Relaxed structures: amorphous SiO2/HfO2 with an oxide layer of 75% Sc and 25% Ce

Each slab has the added oxide between SiO2 below and HfO2 above. Learned potentials melted, quenched and relaxed it. DFT then relaxed only its middle, for up to 12 steps.

A slab (Ce2Hf24O109Sc6Si24), relaxed in r2SCAN:
165
Lattice="10.5 0 0 0 10.5 0 0 0 29" pbc="T T F"
O 3.003 5.303 5.311
O 2.218 7.992 5.344
O 0.328 6.162 5.544
O 0.389 10.054 5.581
Si 1.937 6.441 5.849
O 3.007 0.001 5.873
O 3.948 2.685 5.864
O 8.006 0.011 6.002
O 5.602 4.932 6.091
O 9.13 8.247 6.07
Si 1.809 9.397 6.106
Si 4.059 4.326 6.157
O 8.254 5.712 6.308
Si 9.542 6.713 6.422
Si 9.46 9.825 6.365
Si 3.913 1.186 6.583
O 5.473 0.71 6.739
Si 6.841 5.403 7.088
Si 6.946 0.243 7.245
O 2.064 6.485 7.474
O 3.537 4.511 7.637
O 1.465 8.93 7.669
O 6.519 6.773 7.911
O 10.076 6.903 7.948
O 9.767 10.467 7.855
O 3.166 1.264 8.028
O 7.048 4.171 8.143
O 6.835 9.361 8.115
O 7.665 1.368 8.196
Si 1.074 7.456 8.309
Si 2.784 5.266 8.78
Si 9.141 1.09 8.871
Si 6.793 7.977 8.97
O 10.055 2.446 9.107
O 3.433 9.21 9.211
O 1.738 4.178 9.305
Si 3.005 0.297 9.387
O 3.667 6.413 9.429
Si 6.58 3.927 9.687
O 1.21 7.072 9.835
O 1.467 0.29 9.862
O 8.079 7.971 9.943
O 5.161 3.148 9.957
O 5.562 8.05 10.011
Si 0.416 3.454 10.085
Si 3.986 7.94 10.072
O 9.387 0.43 10.353
O 7.753 3.094 10.438
O 6.426 5.367 10.437
O 3.957 0.889 10.518
O 10.303 4.843 10.67
Si 0.397 0.767 11.007
Si 4.724 2.126 11.232
O 0.777 2.37 11.233
Si 0.656 6.165 11.172
O 3.451 7.91 11.573
O 6.146 1.548 11.798
O 2.063 5.689 11.803
Si 7.363 2.619 11.969
O 10.283 7.153 12.028
Si 6.186 5.409 12.05
Ce 8.677 8.567 12.079
O 3.863 2.761 12.41
O 4.627 5.683 12.391
O 0.436 10.456 12.362
Si 3.258 6.585 12.529
O 6.64 3.954 12.628
O 8.615 2.042 12.712
O 7.236 6.482 12.7
O 7.979 9.976 13.231
O 2.776 6.987 13.956
Sc 1.475 0.518 14.067
Si 7.251 6.681 14.39
Hf 8.75 1.015 14.455
O 8.586 7.588 14.534
Ce 3.958 3.231 14.657
O 5.738 6.951 14.711
O 2.702 9.78 14.657
O 1.791 2.437 14.818
O 9.216 2.893 15.097
O 10.351 0.136 15.163
O 4.581 1.202 15.504
O 5.856 3.687 15.508
O 0.652 5.305 15.474
O 7.704 5.482 15.459
O 3.598 5.092 15.673
O 7.287 1.252 15.776
Hf 2.179 6.683 15.85
Hf 9.583 6.462 16.081
O 0.478 7.905 16.129
Hf 0.51 3.249 16.229
Sc 5.479 5.669 16.303
Sc 3.625 9.851 16.324
Sc 7.773 3.458 16.382
Si 5.849 1.084 16.498
O 3.066 8.075 17.039
O 9.454 4.542 17.124
Sc 0.426 9.868 17.192
O 5.613 10.136 17.203
O 10.07 1.797 17.315
O 5.877 7.25 17.358
O 2.244 0.248 17.452
O 1.983 3.167 17.623
O 5.867 2.13 17.713
O 2.097 5.955 17.829
O 9.16 6.898 18.009
O 5.778 4.816 18.277
O 9.234 10.02 18.31
O 8.008 3.269 18.909
O 0.794 8.59 18.922
Hf 2.56 7.623 19.033
Sc 2.422 1.5 19.055
Hf 9.341 1.593 19.146
Hf 9.288 4.916 19.125
Hf 2.077 4.487 19.182
Hf 5.816 6.776 19.18
Hf 5.806 9.985 19.24
O 4.414 8.498 19.339
Hf 5.72 3.155 19.367
Hf 9.239 8.332 19.369
O 3.737 3.295 19.495
O 0.202 3.487 19.455
O 7.185 8.507 19.467
O 4.207 0.699 19.74
O 0.614 0.828 19.786
O 7.387 0.789 19.776
O 7.607 5.882 19.837
O 0.551 5.951 19.811
O 3.809 6.021 19.755
O 2.275 2.103 21.392
O 5.772 2.104 21.388
O 9.273 2.106 21.389
O 2.275 7.351 21.375
O 5.778 7.355 21.374
O 9.281 7.352 21.373
O 2.278 4.822 21.575
O 5.776 4.825 21.567
O 9.277 4.824 21.573
O 2.276 10.076 21.579
O 5.775 10.078 21.583
O 9.278 10.078 21.577
Hf 0.526 0.692 21.871
Hf 4.026 0.693 21.875
Hf 7.527 0.693 21.872
Hf 0.528 5.939 21.855
Hf 4.027 5.941 21.854
Hf 7.527 5.942 21.853
Hf 2.277 3.357 22.973
Hf 5.776 3.36 22.968
Hf 9.275 3.358 22.971
Hf 2.276 8.6 22.963
Hf 5.777 8.602 22.965
Hf 9.278 8.601 22.961
O 0.522 2.058 23.346
O 4.028 2.062 23.349
O 7.524 2.064 23.344
O 0.526 7.303 23.331
O 4.03 7.308 23.326
O 7.529 7.309 23.326
O 0.527 4.501 23.389
O 4.028 4.506 23.389
O 7.524 4.507 23.387
O 0.526 9.745 23.393
O 4.023 9.749 23.398
O 7.529 9.75 23.393

A slab (Ce2Hf24O109Sc6Si24), relaxed in r2SCAN:
165
Lattice="10.5 0 0 0 10.5 0 0 0 29" pbc="T T F"
O 2.867 2.865 5.432
O 5.545 3.432 5.398
O 0.218 3.483 5.394
O 0.972 0.906 5.53
O 7.656 1.917 5.467
O 0.403 8.743 5.587
O 8.999 10.304 5.587
O 10.279 6.094 5.704
O 8.203 4.44 5.803
Si 1.363 2.436 5.921
Si 7.058 3.302 6.015
O 2.228 7.192 6.117
Si 0.024 10.211 6.108
Si 9.795 4.607 6.154
Si 7.805 0.562 6.332
Si 4.264 2.882 6.278
Si 0.621 7.326 6.327
O 6.435 10.212 6.328
O 4.045 9.175 6.577
O 4.459 1.349 6.807
Si 3.308 7.849 7.125
Si 5.028 10.358 7.11
O 4.31 6.599 7.415
O 1.403 2.57 7.542
O 4.238 3.925 7.535
O 6.815 3.069 7.586
O 0.079 10.281 7.746
O 10.083 4.404 7.766
O 8.265 0.832 7.877
O 2.075 5.135 7.947
O 0.199 7.421 7.912
Si 3.682 5.298 8.169
Si 1.043 3.939 8.342
O 2.537 8.238 8.514
O 5.268 10.115 8.689
Si 9.358 0.05 8.798
Si 1.016 8.43 8.877
Si 6.672 3.15 9.188
O 8.851 9.197 9.445
O 7.273 4.543 9.649
O 9.847 1.184 9.843
O 1.056 3.327 9.814
O 3.921 5.424 9.753
O 6.095 2.029 10.021
O 7.64 7.049 10.033
O 4.735 7.819 10.005
Si 5.05 9.397 10.121
O 1.003 9.115 10.29
Si 7.862 8.539 10.636
Si 0.411 2.092 10.683
O 6.525 9.455 10.799
O 3.713 10.084 10.763
Si 7.31 5.668 10.854
Si 4.434 6.49 10.926
O 1.562 1.039 11.121
O 0.691 5.679 11.287
Si 2.194 10.066 11.311
O 5.825 5.85 11.466
O 10.227 3.005 11.842
O 8.357 5.317 11.995
O 8.611 8.438 12.03
Si 0.605 4.382 12.24
O 3.499 6.857 12.158
O 2.043 3.754 12.596
O 2.01 9.237 12.634
Ce 0.499 7.441 12.663
O 4.322 3.047 13.345
O 10.482 5.008 13.629
Si 2.778 2.967 13.796
O 6.935 3.386 13.768
O 2.293 1.417 13.914
O 5.691 8.511 13.88
Hf 8.392 4.657 13.958
Sc 3.714 7.83 14.01
Sc 7.761 8.226 13.985
O 9.864 8.177 14.139
Si 5.581 2.702 14.322
O 1.791 7.141 14.434
O 5.633 1.157 14.614
O 7.385 6.21 14.611
O 3.437 9.763 15.141
Si 2.216 0.399 15.189
O 2.436 3.651 15.252
O 7.684 9.712 15.297
Sc 5.647 9.87 15.311
O 0.787 10.207 15.375
O 9.263 3.804 15.597
O 5.184 3.572 15.671
O 4.342 6.764 15.682
Sc 0.566 4.966 15.781
Sc 0.712 8.255 15.767
Sc 5.874 5.48 15.872
O 10.023 6.587 16.039
O 2.56 1.254 16.571
Hf 3.507 3.301 17.071
O 2.205 5.28 17.212
Ce 8.692 10.342 17.248
O 7.473 1.726 17.26
O 7.442 5.193 17.285
O 5.064 8.95 17.317
O 7.636 8.281 17.446
O 2.351 8.516 17.378
O 10.101 1.684 17.462
O 4.709 1.627 17.622
Hf 8.807 3.274 17.604
O 4.748 5.031 17.615
O 10.182 8.573 17.558
O 10.16 4.878 17.728
Hf 3.549 6.828 17.683
Hf 8.904 6.757 17.834
Hf 3.647 10.345 17.818
O 2.148 3.143 18.641
Hf 6.208 1.677 19.005
Hf 6.314 8.551 19.001
O 7.322 10.358 19.01
Hf 0.804 1.55 19.069
Hf 1.116 4.986 19.069
Hf 6.231 5.027 19.086
Hf 1.012 8.591 19.075
O 2.124 10.423 19.101
O 7.458 3.383 19.17
O 2.154 6.788 19.25
O 4.839 6.967 19.319
O 7.399 6.736 19.367
O 10.175 3.258 19.549
O 10.15 6.828 19.475
O 4.83 10.31 19.505
O 10.144 10.327 19.494
O 4.953 3.345 19.558
O 0.791 1.579 21.158
O 6.04 1.578 21.156
O 0.793 5.08 21.159
O 6.043 5.08 21.158
O 0.792 8.578 21.157
O 6.042 8.578 21.158
O 3.513 1.577 21.352
O 8.764 1.576 21.351
O 3.513 5.075 21.353
O 8.764 5.075 21.353
O 3.514 8.574 21.353
O 8.763 8.576 21.353
Hf 4.627 3.325 21.641
Hf 9.879 3.325 21.641
Hf 4.628 6.825 21.642
Hf 9.878 6.827 21.641
Hf 4.627 10.326 21.64
Hf 9.877 10.326 21.64
Hf 2.042 1.574 22.741
Hf 7.291 1.574 22.741
Hf 2.042 5.074 22.744
Hf 7.292 5.074 22.743
Hf 2.042 8.573 22.743
Hf 7.292 8.574 22.741
O 0.745 3.328 23.115
O 5.996 3.328 23.113
O 0.745 6.83 23.117
O 5.995 6.828 23.117
O 0.746 10.328 23.114
O 5.995 10.329 23.114
O 3.188 3.324 23.167
O 8.438 3.324 23.166
O 3.186 6.822 23.166
O 8.436 6.823 23.165
O 3.187 10.324 23.163
O 8.437 10.324 23.164

A slab (Ce2Hf24O109Sc6Si24), relaxed in r2SCAN:
165
Lattice="10.5 0 0 0 10.5 0 0 0 29" pbc="T T F"
O 1.528 5.65 5.387
O 10.086 7.745 5.486
O 4.692 8.739 5.527
O 2.846 0.21 5.635
O 2.357 2.89 5.588
O 7.409 8.107 5.574
O 0.362 1.265 5.662
O 3.949 4.829 6.011
O 2.122 8.178 6.006
Si 1.901 1.433 6.15
Si 2.369 4.428 6.141
Si 0.961 7.053 6.068
O 8.904 10.155 6.056
Si 8.849 8.543 6.207
Si 3.306 9.261 6.234
O 8.444 2.309 6.287
O 6.804 4.389 6.3
Si 5.981 8.136 6.338
Si 9.491 1.085 6.507
Si 5.364 5.053 6.781
O 5.612 6.641 6.821
Si 8.04 3.655 7.111
O 9.398 4.539 7.362
O 1.598 4.3 7.597
O 0.579 6.617 7.585
O 6.166 9.104 7.645
O 1.927 1.31 7.783
O 8.875 8.168 7.781
O 3.611 9.394 7.833
O 9.86 1.13 8.094
Si 0.256 5.11 8.1
O 5.057 4.369 8.212
O 7.438 3.297 8.588
Si 4.966 9.235 8.724
Si 0.757 1.27 8.899
Si 6.396 4.31 9.315
Si 9.273 8.819 9.293
O 5.517 0.142 9.394
O 0.132 9.791 9.491
O 10.332 5.021 9.64
O 7.505 5.544 9.632
O 7.923 9.558 9.851
O 4.669 8.276 10.02
O 9.374 7.412 10.168
O 0.833 2.02 10.258
Si 8.995 5.819 10.29
Si 6.74 10.476 10.455
O 5.783 3.878 10.703
O 7.355 1.312 11.047
O 3.039 10.015 11.116
Si 4.328 9.139 11.414
O 5.835 9.817 11.71
O 9.266 5.372 11.81
Ce 0.996 10.432 11.873
Sc 0.299 3.321 12.024
O 9.841 9.177 12.178
Si 5.532 3.747 12.306
O 7.095 7.405 12.406
O 9.262 2.283 12.483
O 4.084 3.134 12.495
Si 7.766 1.722 12.59
O 1.395 1.79 12.808
O 4.188 8.47 12.925
O 6.716 2.889 12.991
O 5.646 5.204 13.022
Ce 9.385 7.386 13.028
O 1.539 4.338 13.267
O 2.183 6.913 13.373
Si 6.665 6.325 13.538
O 7.573 0.447 13.572
O 1.757 9.435 13.613
Sc 6.327 9.153 13.723
Hf 3.014 2.336 13.959
Si 2.839 8.311 13.957
Si 1.867 5.569 14.247
O 4.104 0.729 14.307
O 8.082 5.914 14.26
O 8.179 8.63 14.352
O 5.924 7.245 14.694
O 0.457 6.007 15.027
O 3.011 5.315 15.335
O 10.052 0.949 15.387
O 4.215 3.068 15.394
O 3.235 8.199 15.527
Hf 8.372 10.45 15.585
O 1.718 2.554 15.711
O 6.284 9.852 15.728
O 7.089 2.006 15.819
O 9.687 3.494 15.766
Hf 5.202 1.254 15.93
Sc 4.736 6.243 16.116
Sc 7.907 7.167 16.079
Si 0.149 2.245 16.161
O 6.644 5.42 16.445
O 9.257 8.778 16.373
Hf 7.849 3.76 16.48
Si 0.341 5.928 16.659
Hf 3.06 3.535 17.123
O 9.235 5.875 17.069
O 0.993 7.283 17.344
O 1.216 4.842 17.511
O 4.337 10.334 17.5
O 4.758 2.342 17.553
Hf 2.817 8.807 17.579
O 7.951 0.12 17.677
O 4.183 5.09 17.666
O 4.808 7.643 17.696
O 0.182 1.97 17.751
Sc 6.203 9.285 17.88
O 1.175 9.912 17.89
O 7.527 7.759 18.069
Sc 9.716 9.152 18.248
O 8.164 3.184 18.269
O 2.664 2.372 18.814
Hf 1.166 1.004 19.201
O 2.749 7.631 19.19
Hf 4.486 1.248 19.253
Hf 7.818 1.474 19.275
Hf 8.272 6.242 19.257
Hf 1.085 6.263 19.295
Hf 4.422 6.266 19.264
O 9.853 7.591 19.452
O 6.173 10.269 19.628
O 9.753 0.187 19.718
O 6.139 2.286 19.719
O 6.334 5.611 19.691
O 9.877 5.096 19.761
O 2.763 5.171 19.813
O 2.87 10.448 19.776
O 1.042 1.138 21.389
O 4.543 1.137 21.391
O 8.045 1.139 21.39
O 1.045 6.386 21.388
O 4.543 6.387 21.386
O 8.043 6.389 21.388
O 1.047 3.86 21.585
O 4.545 3.86 21.585
O 8.045 3.862 21.584
O 1.049 9.111 21.586
O 4.546 9.11 21.586
O 8.045 9.112 21.585
Hf 2.796 4.975 21.872
Hf 6.295 4.975 21.872
Hf 9.796 4.975 21.871
Hf 2.798 10.225 21.876
Hf 6.296 10.226 21.875
Hf 9.797 10.225 21.873
Hf 1.046 2.389 22.974
Hf 4.546 2.39 22.975
Hf 8.046 2.39 22.973
Hf 1.047 7.638 22.973
Hf 4.545 7.637 22.973
Hf 8.044 7.639 22.972
O 2.793 1.097 23.345
O 6.295 1.097 23.345
O 9.796 1.093 23.346
O 2.798 6.346 23.342
O 6.294 6.346 23.343
O 9.794 6.343 23.343
O 2.796 3.538 23.402
O 6.296 3.537 23.399
O 9.796 3.534 23.396
O 2.796 8.787 23.404
O 6.295 8.786 23.401
O 9.796 8.783 23.396

A slab (Ce2Hf24O109Sc6Si24), relaxed in r2SCAN:
165
Lattice="10.5 0 0 0 10.5 0 0 0 29" pbc="T T F"
O 2.196 9.582 5.333
O 3.457 1.497 5.473
O 4.907 9.695 5.492
O 2.229 6.995 5.618
O 3.56 4.339 5.716
O 10.252 8.343 5.849
Si 3.481 10.419 5.904
Si 1.383 8.343 6.052
O 7.583 8.795 6.104
Si 3.714 2.834 6.402
Si 2.72 5.62 6.382
O 10.402 2.577 6.613
Si 6.082 9.27 6.568
O 9.355 0.16 6.689
O 1.267 4.969 6.703
Si 9.071 9.065 6.76
O 5.261 2.635 6.923
O 6.335 0.138 7.384
Si 0.986 3.529 7.377
O 5.471 8.047 7.432
Si 9.438 1.567 7.469
O 2.467 2.821 7.499
O 3.37 10.364 7.544
O 7.912 2.169 7.622
O 3.667 6.087 7.629
Si 6.341 1.71 7.739
O 1.453 8.596 7.658
O 9.073 8.654 8.348
Si 4.519 7.212 8.441
Si 2.511 9.425 8.562
O 0.241 3.894 8.75
O 10.253 1.353 8.863
O 9.43 6.233 9.089
O 3.45 8.221 9.152
O 5.812 1.795 9.274
Si 8.889 7.696 9.608
O 1.824 10.381 9.632
O 5.258 6.522 9.72
Si 10.223 5.012 9.764
O 7.316 7.924 9.9
Si 0.794 1.036 10.076
O 1.617 2.401 10.474
O 1.128 5.217 10.592
Si 5.635 1.362 10.806
Si 6.221 7.222 10.849
O 9.252 4.347 10.881
O 9.647 7.909 11.005
O 4.583 0.16 11.077
O 7.086 0.867 11.343
Si 1.719 3.839 11.254
O 0.068 0.429 11.392
O 5.233 2.649 11.68
O 3.204 4.214 11.674
O 5.413 8.26 11.845
O 6.973 6.346 11.972
Si 4.397 9.518 12.245
O 2.901 8.92 12.268
Si 9.55 3.829 12.397
O 8.925 2.377 12.524
O 0.709 3.555 12.554
Si 4.366 3.587 12.649
Si 7.859 1.202 12.695
Si 10.33 10.352 12.882
Ce 9.216 7.062 12.959
O 8.684 10.36 13.156
O 0.316 8.879 13.31
O 5.211 4.699 13.437
O 9.092 4.913 13.452
O 4.767 10.029 13.727
O 3.525 2.863 13.846
O 0.823 6.416 13.829
Sc 5.867 6.737 13.789
O 6.875 1.653 13.873
Hf 2.259 7.933 13.861
O 0.466 0.821 14.012
O 3.865 6.802 14.018
O 7.696 7.741 14.165
Sc 1.635 2.49 14.352
O 1.479 4.257 15.266
Si 0.873 5.758 15.349
O 2.424 9.272 15.332
Si 6.962 1.851 15.468
Ce 4.031 4.828 15.515
Sc 7.551 9.309 15.466
O 5.715 8.358 15.646
O 5.819 5.864 15.704
Sc 4.407 9.904 15.734
Sc 0.699 10.206 15.825
O 2.016 1.476 15.944
O 8.502 1.86 16.023
O 5.886 2.941 15.975
O 2.134 6.584 15.97
O 9.465 9.044 15.974
O 6.353 0.459 16.128
O 10.059 6.122 16.192
Hf 5.83 7.131 17.359
O 3.996 0.815 17.546
O 4.097 6.037 17.529
Hf 9.299 7.478 17.512
O 7.471 8.673 17.504
O 3.809 3.427 17.571
O 7.637 6.206 17.579
O 4.113 8.672 17.602
O 0.407 0.65 17.662
O 0.497 3.257 17.73
O 0.71 8.404 17.716
Hf 2.197 1.944 17.909
Hf 5.542 2.208 17.912
Hf 9.262 2.157 17.917
Sc 2.498 7.381 17.86
O 7.46 3.196 18.065
O 9.581 5.886 19.018
O 5.935 0.551 19.087
O 8.879 0.621 19.087
Hf 7.684 4.873 19.149
O 2.154 5.802 19.111
Hf 4.004 4.733 19.212
Hf 0.589 9.759 19.201
Hf 4.097 9.916 19.182
Hf 0.573 4.572 19.281
O 5.834 5.705 19.261
Hf 7.447 9.724 19.253
O 2.269 0.524 19.361
O 9.272 8.553 19.546
O 5.397 3.177 19.657
O 2.283 3.265 19.682
O 9.329 3.36 19.706
O 5.74 8.538 19.676
O 2.339 8.558 19.663
O 0.508 4.448 21.328
O 4.007 4.447 21.329
O 7.509 4.449 21.328
O 0.508 9.697 21.31
O 4.004 9.695 21.309
O 7.507 9.696 21.311
O 0.509 1.925 21.518
O 4.012 1.923 21.518
O 7.511 1.925 21.52
O 0.508 7.17 21.511
O 4.009 7.171 21.512
O 7.509 7.17 21.511
Hf 2.261 3.039 21.814
Hf 5.76 3.039 21.815
Hf 9.26 3.041 21.814
Hf 2.259 8.288 21.794
Hf 5.759 8.287 21.794
Hf 9.259 8.286 21.794
Hf 4.01 0.449 22.897
Hf 0.51 0.45 22.897
Hf 7.511 0.45 22.898
Hf 0.509 5.706 22.907
Hf 4.008 5.707 22.908
Hf 7.508 5.707 22.909
O 2.26 1.6 23.334
O 5.762 1.6 23.336
O 9.26 1.599 23.336
O 2.257 4.415 23.283
O 5.759 4.415 23.282
O 9.257 4.415 23.283
O 2.258 6.856 23.327
O 5.759 6.857 23.329
O 9.258 6.856 23.329
O 2.26 9.662 23.262
O 5.758 9.662 23.261
O 9.262 9.66 23.262

A slab (Ce2Hf24O109Sc6Si24), relaxed in r2SCAN:
165
Lattice="10.5 0 0 0 10.5 0 0 0 29" pbc="T T F"
O 2.8 1.732 5.231
O 3.78 4.45 5.325
O 2.109 9.531 5.464
O 5.702 6.305 5.58
O 2.849 6.98 5.657
Si 3.501 2.99 6.014
Si 4.111 5.93 5.975
O 8.087 7.658 6.05
Si 2.239 0.499 6.162
Si 1.842 8.138 6.305
O 0.204 7.961 6.362
O 4.866 2.257 6.504
O 8.111 5.045 6.452
Si 7.133 6.383 6.452
O 0.777 1.049 6.589
O 9.102 10.183 6.567
Si 9.228 8.556 6.819
O 8.94 2.442 6.877
Si 9.775 1.052 7.176
O 2.535 3.349 7.278
O 3.264 0.193 7.443
Si 8.142 3.76 7.477
O 4.159 5.885 7.599
O 6.579 3.515 7.755
O 2.259 8.384 7.874
Si 5.511 2.351 7.978
O 6.653 6.576 7.994
O 4.837 8.443 8.008
Si 3.508 9.333 8.337
Si 5.133 6.892 8.443
O 8.918 8.432 8.41
O 6.283 1.079 8.624
O 9.939 0.973 8.796
Si 2.794 3.078 8.848
O 4.367 2.756 9.047
O 8.663 4.085 8.988
Si 9.435 9.852 9.245
O 1.885 1.945 9.487
O 2.566 4.449 9.693
O 0.341 9.266 9.74
O 4.45 6.763 9.904
O 2.998 9.638 9.877
O 0.253 5.633 9.988
Si 6.662 0.368 10.07
O 8.149 10.255 10.081
Si 9.649 4.46 10.259
Ce 2.264 6.42 10.275
O 5.828 9.563 10.632
Si 1.569 9.691 10.718
O 10.4 3.082 10.779
Si 1.174 2.128 10.936
O 6.542 1.636 11.03
O 1.075 0.583 11.403
O 8.834 4.937 11.582
O 1.484 8.558 11.834
Si 5.813 8.666 12.021
O 2.18 2.802 12.052
O 6.319 7.144 12.124
O 5.802 3.817 12.341
Si 6.001 2.227 12.421
O 9.078 7.442 12.447
O 2.591 6.332 12.514
O 4.226 8.557 12.468
O 4.518 1.528 12.68
O 8.917 10.336 12.836
Si 9.061 5.915 12.883
Sc 10.216 8.878 13.074
O 6.345 9.687 13.221
Si 3.086 2.125 13.283
Hf 5.979 5.516 13.302
Si 3.387 7.466 13.455
O 7.027 1.706 13.55
Sc 1.622 4.598 13.555
Si 7.654 0.177 13.755
O 10.426 5.681 13.753
O 7.857 5.416 13.904
O 2.56 0.826 14.021
O 3.429 3.493 14.081
Sc 4.163 10.141 14.108
O 4.462 6.482 14.199
O 0.768 3.079 14.317
O 2.847 8.566 14.498
O 0.042 8.313 14.921
O 5.785 4.585 15.261
O 2.038 5.418 15.332
O 7.996 10.463 15.284
O 5.098 0.433 15.55
Si 0.177 2.63 15.732
O 9.027 2.81 15.68
Hf 0.312 6.52 15.781
O 0.327 1.04 15.924
Hf 3.812 4.409 15.885
Hf 7.636 4.218 16.058
O 8.886 5.909 16.311
Sc 1.336 9.725 16.281
Sc 8.779 0.828 16.814
O 1.567 7.692 16.829
O 0.629 3.494 17.029
O 3.868 2.898 17.069
O 6.98 2.66 17.23
Ce 5.245 1.136 17.463
O 10.228 9.841 17.53
O 3.03 10.185 17.501
O 3.682 5.337 17.721
O 7.18 0.023 17.828
O 7.048 5.071 17.866
O 0.194 5.888 18.048
O 6.885 7.649 18.345
Sc 5.375 6.387 18.398
Hf 8.66 6.471 18.365
Hf 2.136 6.702 18.472
O 3.958 7.688 18.768
O 9.047 2.824 18.963
Hf 0.32 3.835 19.04
O 1.953 2.773 19.301
Hf 7.218 3.585 19.323
O 5.35 2.615 19.381
Hf 3.638 3.749 19.364
O 9.075 8.091 19.4
Hf 7.242 9.353 19.395
Hf 3.313 9.504 19.359
Hf 0.032 9.565 19.465
O 1.59 8.195 19.562
O 5.265 10.193 19.69
O 1.944 5.214 19.849
O 1.724 0.143 19.942
O 8.804 0.073 19.943
O 5.289 5.189 19.909
O 8.67 5.199 19.861
O 0.05 4.023 21.535
O 3.55 4.022 21.532
O 7.05 4.021 21.534
O 0.049 9.273 21.532
O 3.551 9.271 21.533
O 7.05 9.272 21.533
O 0.05 1.299 21.729
O 3.55 1.298 21.728
O 7.051 1.299 21.73
O 3.55 6.549 21.73
O 7.052 6.548 21.73
O 0.051 6.551 21.726
Hf 1.799 0.186 22.015
Hf 5.3 0.186 22.017
Hf 8.799 0.187 22.017
Hf 1.8 5.437 22.018
Hf 5.3 5.436 22.018
Hf 8.801 5.436 22.017
Hf 0.051 2.772 23.118
Hf 3.55 2.772 23.116
Hf 7.05 2.773 23.118
Hf 0.051 8.021 23.116
Hf 3.551 8.022 23.117
Hf 7.052 8.021 23.117
O 1.799 1.626 23.54
O 5.3 1.626 23.541
O 8.801 1.628 23.542
O 1.803 4.067 23.49
O 5.296 4.067 23.491
O 8.797 4.068 23.492
O 1.799 6.876 23.542
O 5.301 6.876 23.542
O 8.803 6.876 23.542
O 1.798 9.317 23.488
O 5.3 9.316 23.49
O 8.799 9.316 23.49
